Relaxed structures: MgPSe3 on ZrSSe

In the stack, the two sheets are strained by up to about 3% to share a cell.

The stack (Mg8P8S13Se37Zr13), relaxed in r2SCAN+rVV10:
79
Lattice="13.1292 0 0 -6.5646 11.3702 0 0 0 23.93" pbc="T T F"
S 7.574 0.29 6.956
S 4.043 1.173 6.954
S 0.504 2.045 6.954
S 10.099 2.915 6.957
S 6.567 3.79 6.956
S 3.029 4.668 6.956
S -0.5 5.542 6.958
S 9.098 6.413 6.954
S 5.558 7.284 6.953
S 2.018 8.163 6.958
S -1.509 9.036 6.956
S -5.045 9.915 6.951
S 4.544 10.785 6.953
Zr 0.001 0.001 8.385
Zr 9.595 0.873 8.385
Zr 6.062 1.752 8.39
Zr 2.526 2.627 8.384
Zr -1.009 3.499 8.388
Zr 8.588 4.373 8.391
Zr 5.053 5.248 8.39
Zr 1.517 6.124 8.396
Zr -2.016 6.997 8.393
Zr 7.58 7.872 8.379
Zr 4.041 8.745 8.385
Zr 0.505 9.621 8.393
Zr -3.027 10.499 8.382
Se 2.017 0.59 10.034
Se 11.609 1.453 10.041
Se 1.005 4.081 10.049
Se 7.08 5.833 10.044
Se -3.528 8.464 10.036
Se 6.068 9.325 10.029
Se 2.529 10.198 10.046
Se -1.01 11.086 10.049
Se 8.082 2.329 10.053
Se 4.542 3.211 10.051
Se -2.523 4.956 10.054
Se 3.542 6.702 10.051
Se 0.004 7.583 10.057
Se 2.553 0.118 13.53
Se 9.113 0.138 13.527
Se -0.762 2.136 13.52
Se 5.798 2.127 13.517
Se 2.444 3.938 13.52
Se 8.998 3.945 13.512
Se -0.728 5.809 13.511
Se 5.818 5.809 13.528
Se -4.061 7.807 13.539
Se 2.506 7.825 13.515
Se -0.849 9.611 13.518
Se 5.714 9.629 13.539
P 0.316 3.964 14.107
P 6.873 3.96 14.106
P -2.972 9.639 14.114
P 3.585 9.651 14.112
Mg 0.289 0.161 15.195
Mg 6.856 0.161 15.193
Mg 3.59 2.068 15.24
Mg 10.154 2.068 15.24
Mg -2.992 5.845 15.193
Mg 3.572 5.845 15.193
Mg 6.872 7.75 15.244
Mg 0.307 7.752 15.24
P 0.313 3.962 16.317
P 6.875 3.96 16.317
P -2.971 9.642 16.322
P 3.589 9.647 16.321
Se 4.673 0.103 16.907
Se 11.236 0.105 16.91
Se 1.354 2.111 16.905
Se 7.919 2.111 16.905
Se -1.812 3.981 16.904
Se 4.752 3.98 16.908
Se 1.391 5.792 16.91
Se 7.954 5.788 16.909
Se -1.927 7.793 16.908
Se 4.634 7.796 16.904
Se -5.095 9.667 16.909
Se 1.466 9.667 16.908
